Relaxed surfaces of RhSn4 (P3121)

Miller indices refer to the conventional cell with roughly a = 6.8 Å, c = 8.7 Å. A slab's termination, or an adsorbate's site, needn't be the most stable one. Unless it was free, the lattice is the bulk crystal's, which may come from another functional.

A (10-11) slab (9 Rh and 36 Sn atoms), relaxed in r2SCAN with the first 15 atoms held:
45
Lattice="6.8325 0 0 3.4162 10.4835 0 0 0 27.7823" pbc="T T F"
Sn 3.134 4.08 12.054
Sn 7.74 6.348 12.335
Sn 4.691 7.431 12.264
Sn 6.755 9.541 12.776
Rh 2.352 1.573 13.165
Rh 5.544 4.995 13.273
Rh 9.185 8.416 13.38
Sn 6.755 0.448 13.769
Sn 7.74 3.642 14.21
Sn 4.691 2.558 14.281
Sn 3.134 5.909 14.491
Sn 2.586 0.551 15.702
Sn 6.002 6.098 15.728
Sn 3.981 8.567 15.715
Sn 7.699 8.567 15.715
Sn 6.697 7.233 7.247
Sn 4.322 9.607 7.568
Sn 4.773 0.429 7.713
Sn 7.04 2.62 7.935
Rh 5.846 4.903 8.47
Rh 8.908 8.422 8.531
Rh 2.375 1.206 8.631
Sn 3.455 3.699 8.557
Sn 4.297 6.942 9.271
Sn 8.237 5.825 9.393
Sn 6.503 9.174 9.646
Sn 3.985 1.451 10.848
Sn 0.864 1.412 10.858
Sn 5.96 3.869 10.858
Sn 9.43 9.452 10.888
Sn 6.568 0.756 17.025
Sn 4.367 2.966 17.23
Sn 8.071 4.048 17.212
Sn 3.29 6.173 17.781
Rh 9.221 8.722 17.922
Rh 2.139 1.607 18.175
Rh 5.753 5.066 18.233
Sn 6.871 7.55 18.599
Sn 4.755 9.548 19.123
Sn 4.356 0.316 19.215
Sn 6.542 2.617 19.599
Sn 2.643 3.286 20.195
Sn 4.333 5.654 20.601
Sn 7.265 5.402 20.703
Sn 9.31 8.25 20.697

A (10-11) slab (18 Rh and 72 Sn atoms), relaxed in r2SCAN with the first 36 atoms held:
90
Lattice="11.0261 0 0 -4.2339 12.9925 0 0 0 28.9935" pbc="T T F"
Sn 2.733 4.781 12.054
Sn 0.617 11.277 12.054
Sn 6.317 1.104 12.335
Sn 6.402 4.339 12.264
Sn 4.2 7.6 12.335
Sn 4.285 10.835 12.264
Sn 9.047 3.029 12.776
Sn 6.931 9.526 12.776
Rh 0.108 4.747 13.165
Rh -2.009 11.243 13.165
Rh 4.35 2.773 13.273
Rh 2.233 9.269 13.273
Rh 8.731 0.371 13.38
Rh 6.614 6.867 13.38
Sn 0.402 0.212 13.769
Sn -1.714 6.709 13.769
Sn 3.744 0.265 14.21
Sn 1.627 6.762 14.21
Sn 1.768 2.829 14.281
Sn -0.348 9.325 14.281
Sn 4.472 5.348 14.491
Sn 2.355 11.844 14.491
Sn 8.414 1.83 15.715
Sn 5.541 2.679 15.728
Sn -0.792 4.209 15.702
Sn 7.262 5.365 15.715
Sn 6.297 8.326 15.715
Sn 3.424 9.175 15.728
Sn -2.909 10.705 15.702
Sn 5.145 11.861 15.715
Sn 0.617 0.498 16.939
Sn -1.5 6.994 16.939
Sn 4.285 0.056 17.149
Sn 2.168 6.552 17.149
Sn 2.083 3.317 17.22
Sn -0.034 9.813 17.22
Sn 4.707 8.901 7.258
Sn -2.355 8.662 7.604
Sn 6.297 11.819 7.583
Sn -0.202 2.048 7.699
Sn 8.506 5.641 7.661
Sn 0.485 7.11 7.918
Sn 2.539 0.596 7.965
Rh 6.522 7.147 8.538
Rh 2.257 8.954 8.486
Rh 8.762 0.533 8.603
Rh 4.264 2.474 8.551
Sn 2.455 4.401 8.594
Rh -0.237 4.611 8.619
Sn 0.412 10.905 8.704
Rh -2.324 11.084 8.656
Sn 5.888 4.495 9.218
Sn 6.144 0.748 9.258
Sn 3.697 11.052 9.319
Sn 3.882 6.957 9.397
Sn 8.572 3.092 9.464
Sn 6.519 9.627 9.659
Sn 0.44 3.159 10.842
Sn 9.833 0.502 10.931
Sn 3.39 2.007 10.894
Sn -0.52 6.103 10.856
Sn 7.64 6.908 10.895
Sn 1.302 8.492 10.863
Sn -1.617 9.616 10.863
Sn -2.609 12.584 10.865
Sn 4.806 5.28 17.737
Sn 2.697 11.762 17.847
Rh 6.941 6.933 17.925
Rh 9.065 0.439 17.995
Rh 0.075 5.006 18.111
Rh -2.016 11.483 18.15
Rh 4.475 2.591 18.184
Rh 2.378 9.066 18.245
Sn 7.154 2.283 18.648
Sn 5.075 8.799 18.595
Sn 8.448 4.909 19.005
Sn -0.358 2.492 19.132
Sn 6.415 11.445 19.193
Sn -2.568 8.94 19.254
Sn 2.424 1.104 19.503
Sn 0.292 7.494 19.483
Sn -0.255 11.594 20.16
Sn 4 4.238 20.46
Sn 6.252 6.405 20.566
Sn 2.451 10.614 20.628
Sn 8.464 0.144 20.702
Sn 5.172 1.531 20.804
Sn 1.026 4.834 20.78
Sn 3.123 7.764 20.756
Sn 6.061 9.296 21.513

A (01-12) slab (9 Rh and 36 Sn atoms), relaxed in r2SCAN:
45
Lattice="6.8325 0 0 0 14.6608 0 0 0 24.0896" pbc="T T F"
Sn 0.673 4.84 7.206
Sn 3.11 6.789 7.437
Sn 3.497 10.311 7.363
Sn 1.046 1.649 7.633
Sn 5.771 8.257 7.942
Sn 0.533 12.983 8.276
Rh 5.743 0.555 8.716
Rh 5.454 5.758 8.689
Sn 4.321 12.902 8.658
Rh 5.913 10.677 8.876
Sn 3.079 4.426 9.304
Sn 5.983 3.168 9.529
Sn 1.485 9.518 9.478
Sn 3.321 1.268 9.556
Sn 0.988 6.576 9.897
Sn 4.373 9.525 10.714
Sn 0.04 0.112 10.984
Sn 2.63 12.931 11.036
Sn 4.699 6.513 11.109
Sn 6.688 11.708 11.206
Rh 2.379 5.337 11.933
Sn 0.796 3.074 12.045
Sn 3.945 3.074 12.045
Rh 2.165 10.404 12.045
Rh 2.379 0.81 12.156
Sn 6.688 9.1 12.884
Sn 4.699 14.294 12.98
Sn 0.04 6.035 13.106
Sn 2.63 7.877 13.054
Sn 4.373 11.283 13.376
Sn 0.988 14.232 14.193
Sn 3.321 4.879 14.534
Sn 5.983 2.979 14.561
Sn 1.485 11.289 14.611
Sn 3.079 1.721 14.786
Rh 5.913 10.131 15.214
Rh 5.454 0.389 15.401
Rh 5.743 5.592 15.374
Sn 4.321 7.906 15.431
Sn 0.533 7.825 15.813
Sn 5.771 12.551 16.147
Sn 1.046 4.498 16.457
Sn 3.497 10.497 16.726
Sn 3.11 14.019 16.652
Sn 0.673 1.307 16.884

A (10-12) slab (9 Rh and 36 Sn atoms), relaxed in r2SCAN:
45
Lattice="6.8325 0 0 0 14.6608 0 0 0 24.2319" pbc="T T F"
Sn 3.283 10.224 7.162
Sn 0.164 6.399 7.437
Sn 2.525 0.891 7.698
Rh 2.418 7.716 7.71
Sn 0.966 12.158 8.117
Sn 0.161 3.379 8.319
Sn 4.736 13.459 8.631
Sn 4.091 3.318 8.678
Sn 4.839 8.125 8.743
Rh 5.486 10.851 8.76
Sn 0.85 9.203 9.109
Sn 2.595 5.761 9.43
Sn 0.024 0.584 9.68
Rh 2.348 13.874 9.949
Sn 3.088 11.2 10.076
Sn 6.594 5.462 10.573
Rh 5.772 2.788 10.889
Sn 3.292 1.549 10.955
Sn 5.951 10.944 11.364
Sn 4.369 7.515 11.664
Sn 1.291 8.587 11.999
Rh 2.138 5.96 12.116
Sn 0.825 13.29 12.116
Sn 4.007 13.29 12.116
Sn 1.291 3.333 12.232
Sn 4.369 4.404 12.568
Sn 5.951 0.975 12.867
Rh 5.772 9.131 13.343
Sn 3.292 10.37 13.277
Sn 6.594 6.458 13.659
Sn 3.088 0.719 14.156
Rh 2.348 12.706 14.283
Sn 0.024 11.335 14.552
Sn 2.595 6.159 14.802
Sn 0.85 2.717 15.123
Rh 5.486 1.068 15.472
Sn 4.839 3.794 15.489
Sn 4.091 8.601 15.554
Sn 4.736 13.122 15.601
Sn 0.161 8.541 15.913
Sn 0.966 14.422 16.115
Rh 2.418 4.204 16.522
Sn 2.525 11.028 16.534
Sn 0.164 5.52 16.795
Sn 3.283 1.696 17.07

A (10-10) slab (6 Rh and 24 Sn atoms), relaxed in r2SCAN with the first 11 atoms held:
30
Lattice="6.8325 0 0 0 8.654 0 0 0 26.0406" pbc="T T F"
Sn 3.134 0 11.06
Rh 5.544 1.442 11.55
Sn 0.867 5.769 11.55
Sn 3.981 5.769 11.55
Sn 3.134 2.885 12.039
Sn 6.002 3.739 12.953
Sn 0.908 0.854 13.087
Rh 2.352 7.212 13.392
Sn 4.691 0 13.758
Sn 3.339 4.915 14.491
Sn 6.755 6.624 14.526
Sn 4.312 0.527 7.361
Rh 5.991 7.223 7.834
Sn 1.466 8.567 8.077
Sn 0.279 4.962 8.419
Sn 3.651 6.176 8.393
Sn 4.65 2.843 9.205
Sn 0.768 2.2 9.878
Rh 2.446 4.337 9.853
Sn 6.038 7.809 10.31
Sn 1.204 2.993 15.22
Rh 5.721 4.325 15.582
Sn 4.427 1.968 15.99
Sn 2.571 7.831 16.053
Sn 6.592 0.087 16.994
Rh 2.029 1.532 17.182
Sn 4.145 5.701 17.429
Sn 0.315 5.844 17.539
Sn 6.704 2.952 18.111
Sn 3.547 3.072 18.674

A (10-11) slab (18 Rh and 72 Sn atoms), relaxed in r2SCAN:
90
Lattice="6.8325 0 0 0 20.967 0 0 0 29.0192" pbc="T T F"
Sn 3.864 1.227 7.134
Sn 0.928 1.056 7.157
Sn 5.897 19.467 7.177
Sn 6.032 3.379 7.601
Sn 3.056 4.049 8.191
Sn 6.654 14.43 8.429
Sn 4.347 16.629 8.705
Sn 0.904 6.429 8.773
Sn 1.304 18.02 8.775
Sn 4.787 7.675 8.893
Sn 0.218 9.84 9.136
Sn 3.397 20.035 9.231
Rh 2.314 1.573 9.546
Rh 5.551 5.057 9.607
Rh 5.827 12.097 9.698
Rh 2.39 8.393 9.824
Sn 3.438 10.906 9.79
Rh 2.04 15.595 9.755
Sn 6.667 0.457 9.942
Rh 5.735 18.875 9.898
Sn 4.638 2.585 10.527
Sn 4.25 14.095 10.502
Sn 0.929 3.654 10.57
Sn 1.349 13.037 10.628
Sn 3.155 5.848 10.788
Sn 6.48 16.379 10.85
Sn 2.522 0.559 12.054
Sn 6.01 6.118 12.068
Sn 0.865 8.579 12.056
Sn 3.998 8.615 12.055
Sn 5.946 11.019 12.085
Sn 2.579 16.61 12.145
Sn 0.563 19.072 12.081
Sn 4.254 19.088 12.17
Sn 3.096 11.252 13.227
Sn 6.523 0.749 13.276
Sn 4.332 2.986 13.519
Sn 1.262 4.071 13.511
Sn 4.646 14.542 13.459
Sn 0.896 13.496 13.562
Sn 3.323 6.194 13.911
Sn 6.734 16.671 13.965
Rh 2.347 8.725 14.354
Rh 2.132 1.655 14.51
Rh 5.528 12.138 14.51
Rh 5.761 19.215 14.457
Rh 5.761 5.062 14.562
Rh 2.347 15.552 14.665
Sn 6.734 7.606 15.055
Sn 3.323 18.083 15.108
Sn 4.332 0.324 15.5
Sn 0.896 10.781 15.458
Sn 1.262 20.206 15.509
Sn 4.646 9.735 15.56
Sn 6.523 2.561 15.743
Sn 3.096 13.024 15.792
Sn 4.254 5.189 16.849
Sn 0.563 5.204 16.938
Sn 2.579 7.667 16.875
Sn 5.946 13.258 16.934
Sn 2.522 2.751 16.966
Sn 0.865 15.697 16.964
Sn 3.998 15.662 16.964
Sn 6.01 18.158 16.951
Sn 6.48 7.898 18.169
Sn 3.155 18.429 18.231
Sn 1.349 11.24 18.391
Sn 0.929 20.622 18.449
Sn 4.638 0.725 18.492
Sn 4.25 10.182 18.517
Sn 6.667 2.852 19.077
Rh 5.735 5.401 19.122
Sn 3.438 13.371 19.229
Rh 2.39 15.884 19.196
Rh 2.04 8.682 19.264
Rh 5.827 12.179 19.321
Rh 5.551 19.219 19.412
Rh 2.314 1.737 19.473
Sn 3.397 4.241 19.789
Sn 0.218 14.437 19.884
Sn 4.787 16.602 20.126
Sn 1.304 6.256 20.244
Sn 0.904 17.848 20.246
Sn 4.347 7.648 20.315
Sn 6.654 9.847 20.59
Sn 3.056 20.228 20.828
Sn 6.032 20.898 21.418
Sn 5.897 4.809 21.842
Sn 3.864 2.083 21.885
Sn 0.928 2.253 21.862
